Relaxed structures from a DFT study of an O vacancy near the interface of Al2O3 on cation-terminated In0.5Ga0.5As(001)

They can include metastable forms and reference structures, such as a clean host or a free molecule. Learned potentials proposed many of the starting structures, and made any amorphous part.

A periodic cell (Al116As96Ga56H4In56O195, charge +2), relaxed in HSE06:
523
Lattice="11.849 11.7451 0 -11.849 11.7451 0 0.4268 0.5867 31.418" pbc="T T T"
In -5.321 5.613 0.013
Ga -2.758 3.116 0.093
O 7.874 10.574 0.083
In -11.391 11.83 0.065
In 0.579 11.833 0.078
Ga 2.601 3.318 0.188
O -3.995 10.545 0.15
Ga 2.723 15.044 0.248
In -0.381 18.376 0.242
In -0.424 6.575 0.274
Ga 5.842 6.234 0.375
In -5.786 11.672 0.436
In 6.151 11.79 0.422
In -2.487 14.489 0.448
Ga -8.95 9.142 0.843
Ga 8.956 9.258 0.796
Ga -2.877 9.225 0.857
Ga 2.959 9.153 0.882
As 4.41 16.487 1.525
As 4.257 4.828 1.595
As -1.596 4.701 1.665
As 7.645 13.533 1.653
As -1.511 16.539 1.739
As 1.673 1.675 1.804
As -4.315 7.43 1.762
As 1.527 7.489 1.839
As 7.434 7.511 1.766
As -4.391 13.401 1.8
As 1.71 13.421 1.843
As 1.544 19.198 1.842
As 10.526 10.748 1.872
As -1.312 10.782 1.856
As -7.457 10.583 2.043
As 4.453 10.649 2.017
In 0.043 3.217 3.126
In 5.941 15.001 3.085
In -5.971 15.102 3.117
Ga 9.019 12.103 3.231
In 0.101 14.949 3.197
Ga 3.124 17.814 3.203
Ga -2.949 6.062 3.273
Ga 3.008 6.141 3.304
In -5.845 8.925 3.291
In 0.072 9.138 3.319
Ga -2.834 12.017 3.31
Ga -3.026 17.824 3.269
In 0.074 20.858 3.313
In 5.992 9.031 3.368
Ga -8.861 12.109 3.396
Ga 3.023 12.095 3.422
As -1.534 1.835 4.714
As -4.321 4.614 4.703
As 1.644 4.627 4.682
As -1.546 7.587 4.684
As -4.24 10.49 4.676
As 7.647 10.569 4.676
As -7.41 13.573 4.714
As -1.546 13.573 4.72
As 4.473 13.557 4.733
As -4.345 16.381 4.727
As 1.71 16.39 4.672
As -1.581 19.335 4.664
As 4.338 19.329 4.746
As 4.328 7.628 4.775
As -10.173 10.547 4.788
As 1.684 10.55 4.801
In -5.827 12.012 6.13
In 0.076 17.884 6.112
In 0.04 0.312 6.169
Ga -2.918 3.222 6.207
Ga 3.023 3.226 6.199
In -5.862 6.125 6.178
In 0.075 6.142 6.153
In 5.961 6.159 6.204
Ga -8.823 9.086 6.239
Ga -2.885 9.052 6.181
Ga 8.959 9.087 6.172
In 6.036 12.017 6.168
In 0.048 12.056 6.179
Ga -2.92 14.963 6.215
Ga 3.056 14.962 6.2
Ga 3.018 9.103 6.277
As 1.662 1.746 7.644
As -1.525 4.691 7.638
As -4.271 7.609 7.639
As 7.581 7.631 7.637
As -7.425 10.57 7.635
As -1.534 10.553 7.624
As 10.321 10.556 7.632
As 1.669 13.499 7.643
As -1.52 16.441 7.622
As 1.641 19.344 7.64
As 4.385 4.683 7.662
As 1.644 7.602 7.667
As 4.427 10.578 7.661
As -4.266 13.467 7.651
As 7.599 13.478 7.671
As 4.4 16.428 7.663
In 0.064 3.216 9.115
Ga 3.027 6.147 9.125
Ga -2.883 6.157 9.106
In -5.854 9.088 9.115
In 0.045 9.088 9.111
In 5.993 9.091 9.133
Ga -8.81 12.026 9.106
Ga -2.884 12.005 9.118
Ga 3.038 12.034 9.118
Ga 8.968 12.009 9.13
In -5.853 14.959 9.114
In 0.065 14.964 9.11
In 6.002 14.962 9.126
Ga -2.88 17.91 9.095
Ga 3.028 17.891 9.11
In 0.053 20.829 9.105
As -4.241 4.7 10.572
As 1.648 4.702 10.576
As -1.52 7.604 10.588
As 4.412 7.59 10.584
As -4.248 10.537 10.581
As 7.603 10.54 10.592
As -10.196 10.556 10.552
As 1.645 10.561 10.556
As -7.447 13.496 10.573
As -1.512 13.477 10.578
As 4.4 13.503 10.582
As 10.342 13.477 10.59
As -4.241 16.443 10.556
As 1.648 16.452 10.57
As -1.515 19.347 10.584
As 4.411 19.337 10.571
Ga -2.864 3.24 12.029
Ga 3.026 3.238 12.011
Ga 8.955 9.048 12.05
Ga -2.897 9.052 12.05
Ga 2.995 9.056 11.985
In -5.807 12.057 12.028
In 6.036 12.059 12.034
Ga -2.867 14.983 12.021
Ga 3.019 14.987 12.014
Ga 3.003 20.799 11.984
In -5.812 6.164 12.075
In 0.082 6.16 12.088
In 6.042 6.155 12.075
In 0.076 12.012 12.075
In 11.935 12.01 12.074
In 0.084 17.904 12.089
As -7.449 10.521 13.364
As 4.385 10.526 13.365
As 1.655 1.819 13.488
As -1.489 4.66 13.548
As 4.418 4.668 13.488
As -1.54 10.507 13.506
As 10.316 10.503 13.499
As -4.228 13.559 13.492
As 1.641 13.568 13.492
As 7.62 13.561 13.493
As -1.491 16.401 13.544
As 4.414 16.419 13.485
As -4.204 7.593 13.586
As 1.656 7.655 13.554
As -4.205 19.333 13.585
As 1.664 19.397 13.553
Ga -8.769 12.027 14.766
Ga 3.062 12.027 14.772
Ga 3.055 6.134 14.935
In -5.86 9.154 14.895
In 5.98 9.154 14.882
Ga -2.864 12.054 14.91
Ga 8.989 12.051 14.896
Ga 3.059 17.879 14.941
In -5.873 14.956 15.001
In 5.971 14.959 14.995
In 0.086 3.233 15.087
Ga -2.828 6.077 15.077
In -0.044 9.014 15.059
In 0.075 14.977 15.097
Ga -2.828 17.814 15.074
In -0.034 20.76 15.052
As -10.245 10.715 16.216
As 1.582 10.72 16.233
As -4.393 10.771 16.322
As 7.449 10.774 16.299
As -7.318 13.227 16.335
As 4.517 13.236 16.325
As 4.494 7.589 16.371
As 4.51 19.326 16.379
As 1.775 4.706 16.479
As -1.483 13.36 16.505
As 10.377 13.357 16.482
As -4.206 16.293 16.532
As 7.64 16.296 16.523
As 1.768 16.452 16.479
As -1.451 7.454 16.679
As -1.451 19.201 16.664
Ga 2.891 9.068 17.415
Ga 2.913 20.817 17.409
Ga -3.078 9.121 17.51
Ga 8.765 9.122 17.478
Ga -8.755 14.662 17.626
Ga 3.077 14.659 17.628
In -5.425 6.459 17.791
In 6.413 6.467 17.766
In 0.43 0.519 17.998
In 0.402 12.252 18.037
Ga -2.98 14.578 18.029
Ga 8.877 14.583 17.993
O 1.538 8.003 18.17
O 1.552 19.755 18.153
In 0.51 6.194 18.28
In -5.74 12.144 18.289
In 6.099 12.152 18.265
In 0.504 17.954 18.265
O -4.457 8.168 18.394
O 7.388 8.174 18.371
O 1.639 2.14 18.575
O 1.632 13.868 18.585
O 7.863 13.248 18.912
O -7.49 15.086 18.945
O 4.346 15.09 18.942
H -2.209 3.723 19.02
O -3.988 13.245 18.967
H -2.223 15.479 19.047
O -9.001 10.03 19.091
O 2.831 10.022 19.098
O -3.08 10.165 19.144
O 8.776 10.17 19.102
O 3.371 6.023 19.523
O 3.424 17.79 19.507
Al 1.373 8.981 19.605
O -7.466 12.456 19.616
O 4.366 12.457 19.587
Al 1.39 20.732 19.588
Al 7.241 9.317 19.728
O -6.089 10.262 19.684
O 5.75 10.268 19.657
O 0.776 16.386 19.73
O 0.741 4.644 19.751
Al 4.591 4.852 19.781
Al -4.607 9.299 19.759
O -0.318 9.361 19.847
Al 4.615 16.594 19.781
O -5.784 17.609 19.756
O 6.108 17.579 19.785
O -0.307 21.108 19.822
O 11.683 11.784 19.921
O -0.22 11.795 19.965
Al 1.186 2.979 20.056
Al -1.639 10.646 20.148
Al 10.224 10.663 20.098
Al -7.772 10.794 20.146
Al 4.068 10.799 20.131
Al 1.185 14.716 20.061
O 0.003 18.735 20.444
O -0.015 6.987 20.48
Al -7.437 14.008 20.576
Al 4.415 14.006 20.556
Al 8.06 13.233 20.727
O -0.335 2.511 20.816
Al -3.807 13.239 20.786
O -0.349 14.268 20.808
O -5.537 13.97 20.941
O 6.319 13.964 20.885
O 2.321 20.082 20.948
Al 3.119 6.824 21.001
O 2.299 8.336 20.968
Al 3.159 18.578 20.988
O 2.635 2.946 21.072
O 9.624 12.257 21.099
O 2.63 14.674 21.088
Al 0.492 5.529 21.234
O -4.608 8.217 21.198
O 7.227 8.233 21.169
O -2.253 12.253 21.193
Al 0.534 17.284 21.202
Al -5.598 6.715 21.35
Al 6.218 6.743 21.311
Al -0.801 8.361 21.343
Al -0.793 20.118 21.302
O -2.208 9.557 21.439
O -7.062 15.787 21.37
O 4.79 15.776 21.365
O -2.215 21.325 21.395
O 8.614 14.85 21.488
O -3.247 14.866 21.52
Al 11.474 12.592 21.602
Al -0.425 12.625 21.657
O -8.607 10.633 21.806
O 3.229 10.637 21.799
Al -1.508 3.285 21.931
O 7.399 11.938 21.893
Al -1.511 15.063 21.915
Al 6.764 15.437 21.894
Al -5.109 15.456 21.921
O 2.151 5.669 22.001
O 4.583 6.943 21.977
O -4.476 11.969 21.989
O 2.181 17.419 21.974
O 4.608 18.686 21.984
O 4.359 12.957 22.146
O -0.847 4.913 22.222
O -7.504 12.982 22.187
O -0.809 16.674 22.186
O -4.899 17.215 22.306
O 6.982 17.184 22.346
Al 3.105 4.088 22.417
O -10.554 12.673 22.375
O 1.266 12.653 22.382
Al 3.119 15.836 22.413
O -1.91 19.17 22.413
O -1.912 7.404 22.476
Al -3.313 8.568 22.497
Al 8.535 8.583 22.453
O 0.372 9.105 22.515
Al 2.194 9.272 22.482
O 0.382 20.803 22.502
Al 2.201 21.004 22.467
Al 6.041 12.846 22.573
Al -5.829 12.889 22.648
Al 9.035 11.498 22.772
Al -8.928 12.123 22.801
Al 2.921 12.14 22.77
Al -2.875 11.538 22.879
O 10.915 11.448 23.012
O -0.792 2.329 23.247
O -0.996 11.504 23.165
O -0.818 14.06 23.219
O 6.572 14.441 23.341
O -5.293 14.489 23.404
Al -1.483 17.816 23.401
Al -1.529 6.029 23.471
O 1.657 3.731 23.594
O 2.927 8.108 23.636
O 8.595 9.976 23.647
O 1.644 15.497 23.584
O 2.919 19.837 23.625
O 4.192 4.76 23.684
O -3.286 9.974 23.686
O 4.195 16.506 23.683
Al 1.069 2.054 23.773
Al 3.846 6.566 23.783
O -4.208 7.683 23.829
O 7.652 7.713 23.796
Al -0.009 10.236 23.831
Al 1.099 13.81 23.765
Al 3.853 18.308 23.777
Al -0.007 21.961 23.799
O 8.887 12.907 23.929
Al -4.503 5.975 24.025
Al -4.55 17.774 23.968
O 1.818 10.314 24.102
O -3.056 12.97 24.074
O -2.837 16.944 24.065
O 1.817 22.052 24.072
O -2.846 5.167 24.234
O 6.225 12.194 24.344
O 2.846 13.045 24.318
O -0.063 6.357 24.428
O -5.689 12.263 24.436
O -9.01 12.994 24.364
O -0.054 18.104 24.42
Al 7.382 13.513 24.571
Al 1.214 5.1 24.684
O 5.329 6.8 24.723
Al -4.57 13.595 24.728
Al 1.228 16.849 24.705
O 5.299 18.541 24.751
Al -1.471 13.35 24.851
Al 10.352 13.413 24.88
Al -3.644 8.919 25.098
Al 8.238 8.94 25.063
Al 2.436 8.958 25.108
Al 2.427 20.701 25.088
O 0.279 1.448 25.224
O 2.649 5.938 25.227
O -0.791 9.514 25.23
O 0.3 13.186 25.203
Al -6.753 16.401 25.2
Al 5.077 16.437 25.229
O -4.98 16.55 25.158
O 6.843 16.537 25.235
O -0.792 21.282 25.222
O 2.668 17.671 25.252
O -5.465 9.535 25.401
O 6.406 9.512 25.41
Al -3.155 15.93 25.466
O -2.341 19.287 25.526
O -2.353 7.549 25.563
Al -3.283 4.127 25.704
Al -0.41 7.738 25.7
O -1.568 15.04 25.73
Al -0.41 19.498 25.694
O -1.592 3.335 25.777
Al 6.132 11.211 25.813
Al 3.765 13.215 25.829
Al -6.432 8.149 25.9
Al 5.444 8.129 25.904
Al -5.715 11.209 25.867
Al -8.109 13.165 25.873
O -7.162 14.746 25.929
O 4.666 14.79 25.939
O 7.857 14.247 26.048
O 1.284 8.291 26.23
O 3.771 8.703 26.229
O -4.061 14.453 26.193
O 1.275 20.034 26.211
O 3.749 20.496 26.214
O 1.045 4.299 26.268
O -2.03 12.205 26.299
O 9.787 12.227 26.254
O 1.061 16.03 26.279
O 4.634 11.806 26.492
O -7.203 11.795 26.586
O -3.223 9.69 26.692
O 8.642 9.67 26.675
Al -1.51 10.44 26.678
Al 10.327 10.491 26.684
Al 0.767 1.03 26.824
Al 0.829 12.729 26.778
O 4.53 5.335 26.866
O 4.562 17.102 26.911
Al 2.61 5.091 26.964
O 0.323 11.118 27.023
O -3.084 16.766 27.039
Al 2.653 16.835 26.998
O -0.684 18.285 27.041
Al -2.442 18.381 27.025
Al -0.405 3.649 27.065
O -0.682 6.549 27.05
Al -2.446 6.633 27.058
O 6.575 7.418 27.137
O -5.257 7.472 27.093
O -9.416 13.18 27.112
O 2.465 13.199 27.07
Al -0.37 15.335 27.053
O 0.265 22.906 27.058
O 6.995 12.012 27.184
O -4.816 12.072 27.186
O -3.098 5.023 27.253
Al 8.498 13.007 27.339
Al -3.255 12.905 27.46
Al 2.658 8.037 27.59
Al 2.62 19.82 27.588
Al -7.063 15.378 27.677
Al 4.888 15.404 27.709
O -0.219 13.732 27.833
Al -4.083 15.55 27.827
O -0.254 2.059 27.864
O 1.953 6.417 27.974
Al -4.189 8.824 28.032
Al 7.679 8.815 28.007
O 1.941 18.169 27.979
Al 5.59 6.273 28.126
Al 5.624 18.067 28.13
O 3.075 3.779 28.153
O -0.972 9.406 28.181
O 3.128 15.522 28.178
O -0.992 21.164 28.208
Al 5.467 12.101 28.309
Al 0.29 6.185 28.443
O 4.217 7.485 28.439
O 6.109 9.644 28.446
Al -6.401 12.102 28.351
O 4.964 13.824 28.431
O -5.58 16.293 28.353
Al 0.282 17.892 28.432
O -2.971 19.165 28.445
O 4.185 19.3 28.403
O -2.959 7.449 28.469
O -5.756 9.708 28.45
Al 0.479 10.29 28.54
O -6.927 13.835 28.456
O 8.822 14.387 28.52
O 6.293 16.347 28.467
O -3.144 14.349 28.557
Al 0.382 22.148 28.613
O -0.09 4.478 28.657
O 2.065 9.456 28.682
Al 3.155 13.644 28.698
Al -8.761 13.659 28.745
Al 8.034 15.94 28.712
O -0.052 16.162 28.659
O 1.981 21.264 28.68
O 9.263 12.029 28.792
O -2.474 12.021 28.902
O 3.781 11.849 29.086
O -8.095 11.894 29.165
Al -0.994 12.921 29.23
Al 10.573 13.143 29.205
Al -1.82 8.454 29.448
Al 5.227 8.532 29.431
Al -6.637 8.557 29.419
Al -1.838 20.175 29.437
O -3.358 9.505 29.491
O 8.478 9.478 29.489
O -0.36 7.182 29.674
Al 8.088 11.135 29.74
O 0.116 11.602 29.7
O -0.408 18.861 29.672
O -0.077 23.51 29.71
O -5.655 7.103 29.751
Al 3.094 10.449 29.761
Al -8.807 10.463 29.753
Al -3.718 11.146 29.811
O -5.266 12.033 29.803
O 6.54 12.01 29.8
O 1.754 2.131 29.925
O 1.835 13.79 29.877
Al 0.782 15.206 29.942
Al 0.626 3.509 29.986
O 6.126 7.065 29.981
O -3.526 4.724 30.433
O -0.959 2.661 30.548
O -0.708 14.179 30.538
O 4.235 9.347 30.601
O -7.654 9.372 30.578
H 4.198 14.961 30.713
H -7.686 15.136 30.669
O 1.444 4.654 31.026
O 1.545 16.326 31.032
O -1.402 8.763 31.182
O -9.705 10.765 31.232
O -1.413 20.493 31.173
O 2.237 10.772 31.255
